Relaxed point defects in Tl2Ca2O5 (Cmc21)

Each is one defect in a periodic cell, named by the atoms that it adds and removes. Nearby atoms may have rearranged, and its site needn't be the most stable one. Unless it was free, the lattice is the bulk crystal's, which may come from another functional.

One O vacancy (Ca20O49Tl20, charge +2), relaxed in r2SCAN:
89
Lattice="-8.4128 -5.622 0 8.4128 -5.622 0 0 0 13.4348" pbc="T T T"
Tl -1.669 -5.455 0.015
Tl 1.672 -5.454 0.015
Tl 0.001 -11.154 0.141
O -1.565 -9.47 0.335
O 1.568 -9.469 0.335
O -3.363 -3.756 0.419
O 0.002 -3.754 0.428
O 3.364 -3.755 0.418
Ca -3.362 -8.04 1.472
Ca 0.002 -8.018 1.476
Ca 3.365 -8.039 1.472
Ca -1.676 -2.418 1.498
Ca 1.678 -2.419 1.499
O -5.041 -6.403 1.867
O -1.683 -6.415 1.889
O 1.686 -6.414 1.889
O 5.044 -6.402 1.868
O 0.002 -0.858 2.051
O 0.001 -9.333 3.3
O -5.075 -3.708 3.304
O -1.692 -3.705 3.318
O 1.694 -3.705 3.318
O 5.076 -3.708 3.304
Ca -6.747 -5.32 3.526
Ca -3.369 -5.284 3.483
Ca 0 -5.28 3.492
Ca 3.37 -5.285 3.483
Ca 6.747 -5.32 3.525
O -5.051 -6.667 4.743
O -1.68 -6.657 4.747
O 1.68 -6.657 4.747
O 5.051 -6.668 4.743
O -0.001 -1.054 4.83
Tl -3.357 -8.316 5.132
Tl 0 -8.321 5.135
Tl 3.356 -8.317 5.133
Tl -1.673 -2.686 5.161
Tl 1.673 -2.687 5.161
O -3.36 -4.227 5.921
O 0 -4.22 5.94
O 3.361 -4.228 5.921
O -1.657 -9.884 5.962
O 1.657 -9.884 5.962
Tl -5.034 -5.768 6.701
Tl -1.677 -5.773 6.715
Tl 1.678 -5.774 6.715
Tl 5.035 -5.768 6.7
Tl 0.001 -0.134 6.806
O -3.358 -7.454 7.169
O 0.001 -7.454 7.176
O 3.359 -7.454 7.169
O -1.684 -1.791 7.244
O 1.685 -1.793 7.24
Ca -3.372 -3.218 8.139
Ca 3.373 -3.218 8.139
Ca -1.683 -8.829 8.165
Ca 1.684 -8.83 8.165
Ca 0.001 -3.217 8.164
O -5.035 -4.858 8.623
O 5.036 -4.857 8.623
O -1.685 -4.847 8.632
O 1.686 -4.847 8.632
O 0 -10.428 8.792
O -4.988 -7.594 10.034
O -1.66 -7.553 10.028
O 1.662 -7.553 10.027
O 4.989 -7.594 10.033
Ca -6.633 -6.047 10.026
Ca 6.635 -6.047 10.017
O 0.001 -1.912 10.023
Ca -3.343 -5.931 10.131
Ca 3.345 -5.931 10.131
Ca 0.001 -5.93 10.154
O -5.087 -4.602 11.455
O -1.684 -4.598 11.481
O 1.688 -4.597 11.48
O 5.094 -4.603 11.454
Tl 0.002 -2.912 11.844
Tl 3.358 -2.946 11.849
Tl -1.762 -8.454 11.868
Tl 1.766 -8.455 11.868
Tl -3.353 -2.945 11.85
O -3.357 -7.03 12.647
O 0.002 -7.034 12.63
O 3.359 -7.028 12.647
O -1.574 -1.239 12.606
O 1.572 -1.228 12.597
Tl -5.041 -5.492 13.405
Tl 5.044 -5.494 13.404

One O vacancy (Ca20O49Tl20, charge +1, atomic moments summing to 0.7 μB), loosely relaxed in r2SCAN:
89
Lattice="-8.4128 -5.622 0 8.4128 -5.622 0 0 0 13.4348" pbc="T T T"
Tl -1.677 -5.46 0.02
Tl 1.679 -5.46 0.02
O -1.665 -9.408 0.417
O 1.666 -9.409 0.415
O -3.367 -3.785 0.448
O 0.001 -3.771 0.444
O 3.368 -3.784 0.447
Ca -3.375 -8.036 1.479
Ca 0.002 -8.034 1.475
Ca 3.378 -8.036 1.479
Ca -1.673 -2.413 1.473
Ca 1.675 -2.412 1.473
O -5.05 -6.406 1.889
O -1.685 -6.412 1.909
O 1.688 -6.412 1.91
O 5.052 -6.406 1.888
O 0.002 -0.816 1.937
O 0.001 -9.328 3.313
O -5.069 -3.706 3.318
O -1.686 -3.691 3.315
O 1.688 -3.691 3.315
O 5.071 -3.706 3.318
Ca -6.746 -5.314 3.482
Ca -3.366 -5.281 3.466
Ca 0 -5.28 3.471
Ca 3.367 -5.281 3.467
Ca 6.747 -5.314 3.482
O -5.05 -6.656 4.748
O 5.05 -6.656 4.747
O -1.679 -6.646 4.752
O 1.678 -6.645 4.752
O 0 -1.035 4.8
Tl -3.354 -8.312 5.138
Tl 0 -8.319 5.14
Tl 3.354 -8.313 5.138
Tl -1.674 -2.679 5.154
Tl 1.674 -2.679 5.153
O -3.359 -4.226 5.922
O 0 -4.219 5.937
O 3.36 -4.227 5.922
O -1.66 -9.875 5.965
O 1.661 -9.875 5.965
Tl -5.037 -5.767 6.706
Tl -1.676 -5.772 6.72
Tl 1.677 -5.772 6.72
Tl 5.039 -5.766 6.705
Tl 0.001 -0.137 6.783
O -3.357 -7.456 7.167
O 0.001 -7.462 7.177
O 3.359 -7.456 7.167
O -1.682 -1.802 7.225
O 1.684 -1.803 7.223
Ca -3.374 -3.218 8.146
Ca 3.375 -3.218 8.146
Ca -1.685 -8.825 8.183
Ca 1.686 -8.826 8.183
Ca 0.001 -3.213 8.168
O -5.04 -4.855 8.622
O 5.041 -4.854 8.621
O -1.683 -4.842 8.628
O 1.684 -4.842 8.628
O 0 -10.437 8.759
O -4.979 -7.588 10.014
O -1.655 -7.553 10.039
O 1.659 -7.553 10.039
O 4.981 -7.588 10.014
O 0.001 -1.912 10.019
Ca -6.636 -6.048 10.067
Ca 6.638 -6.048 10.062
Ca -3.339 -5.941 10.148
Ca 3.342 -5.941 10.148
Ca 0.001 -5.938 10.174
O -5.072 -4.61 11.451
O -1.684 -4.602 11.475
O 1.688 -4.602 11.474
O 5.076 -4.612 11.451
Tl 0.001 -2.93 11.843
Tl -1.733 -8.491 11.883
Tl 1.737 -8.49 11.882
Tl -3.361 -2.948 11.852
Tl 3.364 -2.949 11.852
O -3.36 -7.024 12.646
O 0.001 -7.003 12.648
O 3.362 -7.022 12.647
O -1.659 -1.341 12.575
O 1.662 -1.337 12.571
Tl 0.001 -11.096 13.417
Tl -5.05 -5.484 13.42
Tl 5.054 -5.485 13.42

One Ca vacancy (Ca19O50Tl20, charge -2), loosely relaxed in r2SCAN:
89
Lattice="-8.4128 -5.622 0 8.4128 -5.622 0 0 0 13.4348" pbc="T T T"
Tl -5.013 -5.496 0.004
Tl 5.016 -5.496 0.004
Tl 0 -10.999 0.094
O -1.764 -9.526 0.395
O 1.764 -9.526 0.394
O -3.395 -3.773 0.456
O 0 -3.787 0.477
O 3.395 -3.773 0.456
Ca -3.183 -8.037 1.47
Ca 3.184 -8.037 1.47
Ca -1.718 -2.439 1.455
Ca 1.719 -2.438 1.456
O -5.027 -6.449 1.917
O 5.028 -6.449 1.917
O -1.821 -6.228 1.921
O 1.822 -6.228 1.92
O 0.001 -0.827 1.931
Ca 0.001 -5.429 3.245
O -5.048 -3.694 3.32
O -1.649 -3.696 3.332
O 1.652 -3.696 3.332
O 5.051 -3.694 3.32
O 0.002 -9.398 3.366
Ca -6.739 -5.286 3.426
Ca -3.365 -5.272 3.429
Ca 3.367 -5.272 3.429
Ca 6.741 -5.287 3.423
O -1.697 -6.634 4.744
O 1.699 -6.633 4.743
O -5.046 -6.649 4.761
O 5.049 -6.648 4.761
O 0.001 -1.018 4.771
Tl -3.362 -8.303 5.144
Tl 0.001 -8.311 5.087
Tl 3.364 -8.303 5.143
Tl -1.662 -2.696 5.148
Tl 1.664 -2.696 5.149
O -3.366 -4.218 5.948
O 3.369 -4.218 5.948
O -1.711 -9.859 5.971
O 1.714 -9.861 5.969
O 0.001 -4.209 6.016
Tl -5.045 -5.763 6.725
Tl -1.671 -5.757 6.709
Tl 1.674 -5.757 6.708
Tl 5.048 -5.762 6.725
Tl 0.002 -0.127 6.725
O 0.002 -7.466 7.133
O -3.362 -7.446 7.188
O 3.366 -7.447 7.186
O -1.678 -1.831 7.185
O 1.683 -1.831 7.186
Ca -1.68 -8.824 8.175
Ca 1.683 -8.824 8.175
Ca -3.363 -3.202 8.186
Ca 0.002 -3.202 8.208
Ca 3.367 -3.202 8.186
O 0.002 -10.449 8.636
O -5.041 -4.832 8.633
O -1.691 -4.842 8.628
O 1.694 -4.842 8.628
O 5.044 -4.833 8.632
O -1.695 -7.575 10.031
O 1.697 -7.575 10.031
O -5.056 -7.545 10.03
O 5.058 -7.545 10.03
O 0.001 -1.906 10.036
Ca -3.358 -5.966 10.187
Ca 0.001 -5.973 10.208
Ca 3.361 -5.965 10.186
Ca -6.726 -5.943 10.222
Ca 6.728 -5.943 10.223
O -5.014 -4.618 11.436
O 5.016 -4.617 11.436
O 0.001 -10.227 11.483
O -1.68 -4.577 11.463
O 1.683 -4.576 11.462
Tl -1.66 -8.56 11.89
Tl 1.662 -8.559 11.89
Tl -3.376 -2.937 11.868
Tl 0.001 -2.9 11.887
Tl 3.377 -2.937 11.869
O 0.001 -6.906 12.438
O -3.35 -7.014 12.623
O 3.351 -7.013 12.622
O -1.679 -1.387 12.647
O 1.68 -1.387 12.648
Tl -1.641 -5.508 13.418
Tl 1.643 -5.507 13.418

One Ca vacancy (Ca19O50Tl20, charge -1, atomic moments summing to 0.9 μB), relaxed in r2SCAN:
89
Lattice="-8.4128 -5.622 0 8.4128 -5.622 0 0 0 13.4348" pbc="T T T"
Tl -5.008 -5.503 -0.001
Tl 5.01 -5.502 0
Tl 0.001 -11.012 0.09
O -1.765 -9.543 0.389
O 1.767 -9.544 0.389
O -3.408 -3.774 0.45
O 0.001 -3.788 0.472
O 3.409 -3.773 0.451
Ca -3.186 -8.033 1.473
Ca 3.188 -8.033 1.473
Ca -1.718 -2.441 1.454
Ca 1.72 -2.441 1.454
O -5.031 -6.437 1.921
O 5.034 -6.438 1.921
O -1.818 -6.222 1.918
O 1.821 -6.222 1.918
O 0.001 -0.822 1.931
Ca 0.002 -5.427 3.257
O -5.05 -3.693 3.319
O -1.648 -3.694 3.332
O 1.651 -3.694 3.333
O 5.053 -3.693 3.319
O 0.002 -9.383 3.375
Ca -6.728 -5.303 3.422
Ca -3.362 -5.265 3.438
Ca 3.364 -5.264 3.438
Ca 6.729 -5.303 3.422
O -1.683 -6.652 4.749
O 1.684 -6.652 4.749
O -5.051 -6.639 4.76
O 5.052 -6.639 4.76
O 0.001 -1.016 4.77
Tl -3.367 -8.304 5.14
Tl 0.001 -8.304 5.121
Tl 3.37 -8.303 5.139
Tl -1.659 -2.698 5.148
Tl 1.662 -2.698 5.149
O -3.366 -4.224 5.943
O 3.368 -4.223 5.942
O -1.687 -9.842 5.952
O 1.689 -9.842 5.951
O 0.001 -4.215 6.013
Tl -5.048 -5.759 6.715
Tl 5.05 -5.759 6.715
Tl -1.676 -5.749 6.706
Tl 1.679 -5.749 6.706
Tl 0.001 -0.128 6.724
O -3.367 -7.442 7.178
O 0.001 -7.445 7.163
O 3.37 -7.443 7.178
O -1.681 -1.829 7.178
O 1.684 -1.829 7.179
Ca -1.68 -8.819 8.179
Ca 1.682 -8.819 8.179
Ca -3.364 -3.201 8.18
Ca 0.001 -3.202 8.208
Ca 3.366 -3.201 8.181
O 0.001 -10.449 8.633
O -5.05 -4.834 8.617
O -1.695 -4.841 8.632
O 1.696 -4.841 8.632
O 5.051 -4.834 8.617
O -1.697 -7.576 10.04
O 1.699 -7.576 10.041
O 5.054 -7.551 10.034
O -5.052 -7.55 10.034
O 0.001 -1.908 10.043
Ca -3.358 -5.96 10.186
Ca 0.001 -5.969 10.194
Ca 3.361 -5.96 10.186
Ca -6.725 -5.943 10.218
Ca 6.727 -5.943 10.219
O -5.011 -4.619 11.436
O 5.014 -4.619 11.435
O 0.002 -10.224 11.486
O -1.677 -4.581 11.471
O 1.68 -4.582 11.47
Tl -1.658 -8.56 11.891
Tl 1.66 -8.559 11.892
Tl -3.376 -2.941 11.868
Tl 0.002 -2.899 11.889
Tl 3.378 -2.942 11.867
O 0.001 -6.922 12.457
O -3.348 -7.021 12.633
O 3.349 -7.022 12.633
O -1.684 -1.391 12.65
O 1.687 -1.391 12.65
Tl -1.641 -5.508 13.417
Tl 1.645 -5.508 13.417

One Tl vacancy (Ca20O50Tl19, charge -3), relaxed in r2SCAN:
89
Lattice="-8.4128 -5.622 0 8.4128 -5.622 0 0 0 13.4348" pbc="T T T"
Tl 0 -11.122 0.03
O -1.696 -9.438 0.419
O 1.695 -9.437 0.419
O 0 -3.823 0.418
O -3.367 -3.819 0.451
O 3.366 -3.819 0.451
Ca -3.358 -8.06 1.459
Ca 3.357 -8.06 1.459
Ca -1.686 -2.462 1.475
Ca 1.685 -2.46 1.477
Ca 0 -8.101 1.551
O -5.043 -6.445 1.887
O -1.7 -6.433 1.901
O 1.701 -6.432 1.901
O 5.044 -6.445 1.887
O -0.002 -0.913 1.859
O 0 -9.477 3.143
O -5.044 -3.698 3.289
O -1.658 -3.736 3.312
O 1.661 -3.735 3.312
O 5.047 -3.699 3.289
Ca -3.387 -5.283 3.481
Ca 3.388 -5.282 3.481
Ca -6.787 -5.216 3.52
Ca 6.789 -5.221 3.511
Ca 0.001 -5.417 3.599
O -4.998 -6.707 4.739
O 5 -6.706 4.739
O 0 -1.064 4.729
O -1.812 -6.513 4.763
O 1.814 -6.513 4.763
Tl -3.18 -8.28 5.123
Tl 3.185 -8.279 5.124
Tl -1.734 -2.681 5.136
Tl 1.736 -2.681 5.136
O -3.415 -4.152 5.941
O 0.002 -4.183 5.936
O 3.418 -4.151 5.941
O -1.789 -9.951 5.981
O 1.792 -9.953 5.977
Tl 0.001 -0.038 6.634
Tl -5.004 -5.756 6.712
Tl -1.636 -5.774 6.741
Tl 1.639 -5.774 6.742
Tl 5.008 -5.755 6.712
O -3.335 -7.412 7.234
O 3.338 -7.412 7.233
O -1.685 -1.779 7.19
O 1.69 -1.778 7.192
O 0.002 -7.166 7.645
Ca -1.64 -8.783 8.102
Ca 1.643 -8.784 8.101
Ca -3.389 -3.179 8.144
Ca 3.392 -3.178 8.144
Ca 0.002 -3.142 8.138
O 0.001 -10.428 8.617
O -1.706 -4.762 8.635
O 1.708 -4.762 8.635
O -5.035 -4.817 8.664
O 5.036 -4.818 8.664
Ca 0.001 -6.042 9.934
O -1.732 -7.587 10.037
O 1.733 -7.587 10.037
O -5.06 -7.541 10.029
O 5.061 -7.541 10.029
O 0.001 -1.906 10.025
Ca -6.725 -5.928 10.12
Ca -3.37 -5.944 10.131
Ca 3.372 -5.944 10.131
Ca 6.727 -5.929 10.121
O 0.001 -10.258 11.481
O -5.033 -4.626 11.47
O -1.689 -4.626 11.46
O 1.691 -4.626 11.46
O 5.035 -4.626 11.47
Tl 0 -2.958 11.829
Tl -3.359 -2.95 11.849
Tl 3.36 -2.949 11.849
Tl -1.681 -8.57 11.858
Tl 1.682 -8.569 11.858
O 0 -7.052 12.649
O -3.373 -7.04 12.647
O 3.373 -7.039 12.647
O -1.689 -1.429 12.64
O 1.689 -1.429 12.642
Tl -5.045 -5.51 13.432
Tl -1.667 -5.519 13.425
Tl 1.666 -5.518 13.425
Tl 5.045 -5.51 13.431

One Tl vacancy (Ca20O50Tl19, charge -2, atomic moments summing to 0.8 μB), loosely relaxed in r2SCAN:
89
Lattice="-8.4128 -5.622 0 8.4128 -5.622 0 0 0 13.4348" pbc="T T T"
Tl -5.05 -5.496 0.01
Tl 5.05 -5.496 0.01
O -1.68 -9.419 0.433
O 1.68 -9.418 0.433
O 0 -3.793 0.426
O -3.354 -3.804 0.466
O 3.355 -3.804 0.467
Ca 0 -8.029 1.446
Ca -3.365 -8.056 1.466
Ca 3.366 -8.056 1.466
Ca -1.67 -2.432 1.475
Ca 1.671 -2.432 1.475
O -5.049 -6.436 1.908
O -1.683 -6.431 1.896
O 1.684 -6.432 1.896
O 5.05 -6.436 1.908
O 0.001 -0.746 1.923
O 0 -9.556 3.13
O -5.069 -3.714 3.294
O -1.656 -3.71 3.307
O 1.659 -3.71 3.307
O 5.071 -3.714 3.294
Ca -3.357 -5.273 3.475
Ca 3.358 -5.273 3.475
Ca 0.001 -5.388 3.595
Ca -6.674 -5.345 3.579
Ca 6.675 -5.345 3.578
O -5.002 -6.71 4.742
O 5.003 -6.709 4.742
O -1.799 -6.525 4.738
O 1.801 -6.525 4.738
O 0 -1.082 4.739
Tl -3.204 -8.29 5.13
Tl 3.206 -8.29 5.13
Tl -1.719 -2.706 5.157
Tl 1.721 -2.705 5.157
O -1.777 -9.974 5.924
O 1.779 -9.975 5.923
O -3.406 -4.17 5.937
O 0.001 -4.192 5.932
O 3.407 -4.169 5.938
Tl 0.001 -0.059 6.646
Tl -5.01 -5.763 6.718
Tl -1.629 -5.796 6.728
Tl 1.632 -5.796 6.728
Tl 5.012 -5.763 6.718
O -3.347 -7.427 7.214
O 3.35 -7.427 7.214
O -1.685 -1.79 7.195
O 1.688 -1.789 7.196
O 0.001 -7.185 7.615
Ca -1.63 -8.782 8.08
Ca 1.632 -8.782 8.08
Ca -3.389 -3.182 8.156
Ca 0.001 -3.155 8.15
Ca 3.391 -3.182 8.156
O 0.001 -10.434 8.606
O -1.711 -4.773 8.62
O 1.713 -4.773 8.62
O -5.049 -4.814 8.654
O 5.051 -4.815 8.653
Ca 0.001 -6.055 9.896
O -1.737 -7.588 10.028
O 1.739 -7.587 10.028
O -5.063 -7.536 10.038
O 5.065 -7.536 10.038
O 0.001 -1.903 10.029
Ca -6.727 -5.922 10.114
Ca -3.368 -5.942 10.134
Ca 3.37 -5.943 10.134
Ca 6.73 -5.922 10.115
O 0.001 -10.235 11.456
O -5.034 -4.616 11.482
O -1.69 -4.616 11.459
O 1.692 -4.616 11.459
O 5.035 -4.616 11.482
Tl 0.001 -2.959 11.826
Tl -1.689 -8.559 11.853
Tl 1.691 -8.559 11.853
Tl -3.356 -2.939 11.858
Tl 3.358 -2.939 11.859
O 0.001 -7.052 12.672
O -3.377 -7.032 12.666
O 3.379 -7.032 12.666
O -1.675 -1.41 12.67
O 1.677 -1.411 12.671
Tl 0.001 -11.118 13.426
Tl -1.673 -5.499 13.422
Tl 1.674 -5.499 13.422

One interstitial O atom (Ca20O51Tl20, charge -2), loosely relaxed in r2SCAN:
91
Lattice="-8.4128 -5.622 0 8.4128 -5.622 0 0 0 13.4348" pbc="T T T"
Tl 1.707 -5.507 0.085
Tl 5.022 -5.507 0.084
O 3.365 -2.273 0.07
O 1.657 -9.47 0.461
O -1.744 -9.426 0.473
O -3.34 -3.848 0.461
O 0.061 -3.805 0.475
O 3.365 -4.51 1.158
Ca -0.041 -8.08 1.44
Ca 3.366 -8.105 1.449
Ca -1.64 -2.457 1.441
Ca -3.397 -8.095 1.51
Ca 1.714 -2.472 1.509
O -1.699 -6.437 1.914
O 0.016 -0.814 1.915
O 1.581 -6.585 1.994
O 5.15 -6.583 1.993
O -5.048 -6.275 2.057
O -0.027 -9.346 3.313
Ca 3.364 -5.319 3.321
O -1.656 -3.723 3.313
Ca -0.002 -5.358 3.431
Ca 6.73 -5.357 3.432
Ca -6.724 -5.286 3.425
Ca -3.374 -5.285 3.424
O -5.048 -3.676 3.35
O 1.645 -3.723 3.369
O 5.083 -3.723 3.37
O -5.049 -6.641 4.788
O -1.681 -6.642 4.756
O 1.671 -6.64 4.785
O 5.056 -6.64 4.786
O -0.003 -1.021 4.756
Tl 0.004 -8.313 5.124
Tl -1.687 -2.69 5.124
Tl -3.358 -8.304 5.155
Tl 3.364 -8.27 5.15
Tl 1.674 -2.683 5.155
O 1.677 -9.829 5.938
O -3.36 -4.207 5.938
O -1.669 -9.844 5.96
O -0.014 -4.221 5.961
O 3.364 -4.214 5.967
Tl -5.047 -5.733 6.727
Tl -1.681 -5.747 6.717
Tl 1.675 -5.734 6.728
Tl 5.054 -5.735 6.728
Tl -0.001 -0.124 6.717
O -3.356 -7.437 7.167
O 0 -7.43 7.157
O 3.365 -7.416 7.188
O -1.681 -1.807 7.158
O 1.675 -1.814 7.166
Ca 3.365 -3.201 8.131
Ca -1.668 -8.806 8.173
Ca 1.678 -8.776 8.172
Ca -3.361 -3.155 8.171
Ca -0.014 -3.183 8.173
O 0.014 -10.411 8.609
O -5.048 -4.76 8.601
O -1.698 -4.789 8.609
O 1.68 -4.808 8.643
O 5.05 -4.809 8.643
O -1.632 -7.484 9.938
O -5.048 -7.43 9.854
O -0.048 -1.863 9.939
O 1.693 -7.532 10.036
O 5.038 -7.534 10.035
Ca -6.78 -5.894 10.135
Ca -3.314 -5.894 10.134
Ca 3.367 -5.964 10.217
Ca 0.025 -5.922 10.21
Ca 6.707 -5.924 10.21
O -0.124 -10.062 11.425
O -1.557 -4.439 11.425
O -5.047 -4.585 11.469
O 1.738 -4.565 11.483
O 4.994 -4.565 11.482
Tl 3.366 -2.946 11.591
Tl -1.712 -8.484 11.828
Tl 0.031 -2.863 11.829
Tl 1.684 -8.571 11.873
Tl -3.365 -2.95 11.873
O -3.047 -6.744 12.348
O 1.365 -1.123 12.351
O 3.365 -7.058 12.647
O 0.059 -6.973 12.642
O -1.741 -1.352 12.641
Tl -0.055 -11.064 13.431
Tl -5.048 -5.659 13.388
Tl -1.629 -5.441 13.43

One interstitial O atom (Ca20O51Tl20, charge -1, atomic moments summing to 0.9 μB), loosely relaxed in r2SCAN:
91
Lattice="-8.4128 -5.622 0 8.4128 -5.622 0 0 0 13.4348" pbc="T T T"
Tl 1.672 -5.517 0.04
Tl 5.055 -5.516 0.038
O 3.368 -2.837 0.139
O -1.733 -9.41 0.457
O 1.667 -9.437 0.456
O -3.351 -3.813 0.456
O 0.048 -3.788 0.458
O 3.363 -4.552 1.184
Ca -0.03 -8.071 1.446
Ca -1.654 -2.447 1.446
Ca -3.362 -8.051 1.512
Ca 3.364 -8.064 1.456
Ca 1.681 -2.432 1.51
O -1.693 -6.407 1.899
O 0.012 -0.787 1.899
O 1.587 -6.54 1.959
O 5.142 -6.538 1.958
O -5.048 -6.327 1.956
O -0.02 -9.328 3.315
O -5.049 -3.674 3.332
O -1.663 -3.705 3.315
Ca -6.725 -5.267 3.433
Ca -3.373 -5.264 3.434
Ca -0.003 -5.331 3.433
Ca 3.365 -5.276 3.404
Ca 6.732 -5.332 3.434
O 1.637 -3.696 3.361
O 5.093 -3.696 3.361
O -1.678 -6.623 4.749
O -0.006 -1.001 4.749
O -5.048 -6.621 4.758
O 1.673 -6.633 4.774
O 5.056 -6.633 4.773
Tl -0.004 -8.298 5.133
Tl 3.364 -8.27 5.145
Tl -1.679 -2.676 5.133
Tl -3.353 -8.288 5.151
Tl 1.67 -2.667 5.15
O 1.678 -9.819 5.929
O -3.361 -4.197 5.928
O 3.365 -4.216 5.932
O -1.671 -9.827 5.968
O -0.012 -4.204 5.969
Tl -5.047 -5.727 6.715
Tl -1.679 -5.729 6.714
Tl 1.675 -5.732 6.723
Tl 5.055 -5.733 6.722
Tl -0.004 -0.108 6.714
O -3.358 -7.423 7.158
O -0.007 -7.417 7.173
O 3.365 -7.409 7.186
O -1.676 -1.795 7.173
O 1.677 -1.801 7.157
Ca 3.365 -3.202 8.101
Ca -1.678 -8.792 8.185
Ca 1.677 -8.781 8.162
Ca -3.36 -3.161 8.162
Ca -0.004 -3.169 8.185
O 0.003 -10.418 8.621
O -5.048 -4.763 8.597
O -1.685 -4.795 8.622
O 1.686 -4.802 8.636
O 5.045 -4.803 8.636
O -5.047 -7.426 9.835
O -1.679 -7.503 10.007
O 1.678 -7.533 10.027
O 5.053 -7.533 10.026
O -0.002 -1.88 10.007
Ca 3.366 -5.964 10.187
Ca -6.761 -5.876 10.162
Ca -3.331 -5.876 10.163
Ca 0.013 -5.928 10.192
Ca 6.72 -5.928 10.191
O -0.072 -10.131 11.443
O -1.609 -4.509 11.443
O -5.046 -4.562 11.45
O 1.719 -4.584 11.481
O 5.011 -4.585 11.48
Tl 3.365 -2.893 11.55
Tl 1.68 -8.555 11.864
Tl -1.719 -8.514 11.854
Tl -3.361 -2.932 11.862
Tl 0.037 -2.892 11.854
O -3.254 -6.811 12.464
O 1.572 -1.191 12.466
O 0.003 -7.001 12.636
O 3.364 -7.038 12.636
O -1.687 -1.379 12.634
Tl -0.015 -11.078 13.419
Tl -5.048 -5.567 13.397
Tl -1.669 -5.454 13.419

One interstitial Ca atom (Ca21O50Tl20, charge +2), loosely relaxed in r2SCAN:
91
Lattice="-8.4128 -5.622 0 8.4128 -5.622 0 0 0 13.4348" pbc="T T T"
Tl 1.7 -5.496 0.014
Tl 5.029 -5.496 0.013
O -1.604 -9.439 0.387
O 1.693 -9.446 0.426
O -3.374 -3.823 0.426
O -0.079 -3.816 0.387
O 3.364 -3.681 0.599
Ca -3.108 -8.019 1.182
Ca 1.426 -2.395 1.182
Ca 3.366 -8.091 1.409
Ca 0.067 -8.048 1.442
Ca -1.749 -2.425 1.444
O -5.049 -6.389 1.829
O -1.643 -6.398 1.883
O 1.714 -6.423 1.92
O 5.019 -6.422 1.92
O -0.039 -0.775 1.882
Ca 3.365 -2.493 3.085
O -0.011 -9.305 3.311
O -5.046 -3.693 3.303
O -1.668 -3.683 3.312
O 1.596 -3.668 3.299
O 5.137 -3.665 3.298
Ca -0.017 -5.317 3.45
Ca 6.749 -5.315 3.448
Ca 3.366 -5.506 3.491
Ca -6.769 -5.24 3.464
Ca -3.323 -5.24 3.466
O -5.047 -6.712 4.741
O -1.696 -6.667 4.774
O 1.694 -6.648 4.766
O 5.038 -6.648 4.766
O 0.014 -1.045 4.772
Tl 0.046 -8.314 5.14
Tl -1.725 -2.692 5.142
Tl 3.366 -8.37 5.169
Tl -3.207 -8.396 5.294
Tl 1.525 -2.775 5.295
O 3.366 -4.184 5.843
O -1.657 -9.888 5.943
O 1.697 -9.896 5.907
O -3.377 -4.274 5.908
O -0.024 -4.268 5.944
Tl -5.047 -5.794 6.716
Tl -1.684 -5.777 6.744
Tl 1.694 -5.801 6.746
Tl 5.039 -5.8 6.746
Tl 0.004 -0.154 6.742
O 0.013 -7.47 7.159
O 3.366 -7.468 7.172
O -1.692 -1.847 7.159
O -3.355 -7.431 7.255
O 1.675 -1.808 7.255
Ca -1.659 -8.838 8.199
Ca 1.689 -8.845 8.186
Ca -3.371 -3.221 8.186
Ca -0.022 -3.218 8.199
Ca 3.366 -3.204 8.199
O -0.003 -10.458 8.628
O -5.047 -4.844 8.61
O -1.679 -4.837 8.628
O 1.688 -4.835 8.619
O 5.044 -4.835 8.619
O -5.048 -7.564 10.033
O -1.657 -7.533 9.998
O 1.688 -7.535 10.012
O 5.044 -7.535 10.012
O -0.025 -1.91 9.998
Ca -6.727 -5.972 10.133
Ca -3.367 -5.972 10.133
Ca 0.01 -5.957 10.17
Ca 3.367 -5.952 10.184
Ca 6.723 -5.956 10.169
O 0.009 -10.217 11.419
O -5.047 -4.578 11.407
O -1.69 -4.596 11.419
O 1.704 -4.577 11.507
O 5.028 -4.577 11.506
Tl -1.633 -8.576 11.782
Tl 1.69 -8.556 11.828
Tl -0.049 -2.954 11.781
Tl -3.37 -2.935 11.828
Tl 3.365 -2.936 11.87
O -3.348 -6.995 12.574
O 0.016 -7.011 12.644
O 3.366 -7.004 12.645
O -1.699 -1.388 12.644
O 1.665 -1.373 12.573
Tl -5.048 -5.473 13.344
Tl -0.021 -11.094 13.388
Tl -1.662 -5.472 13.388
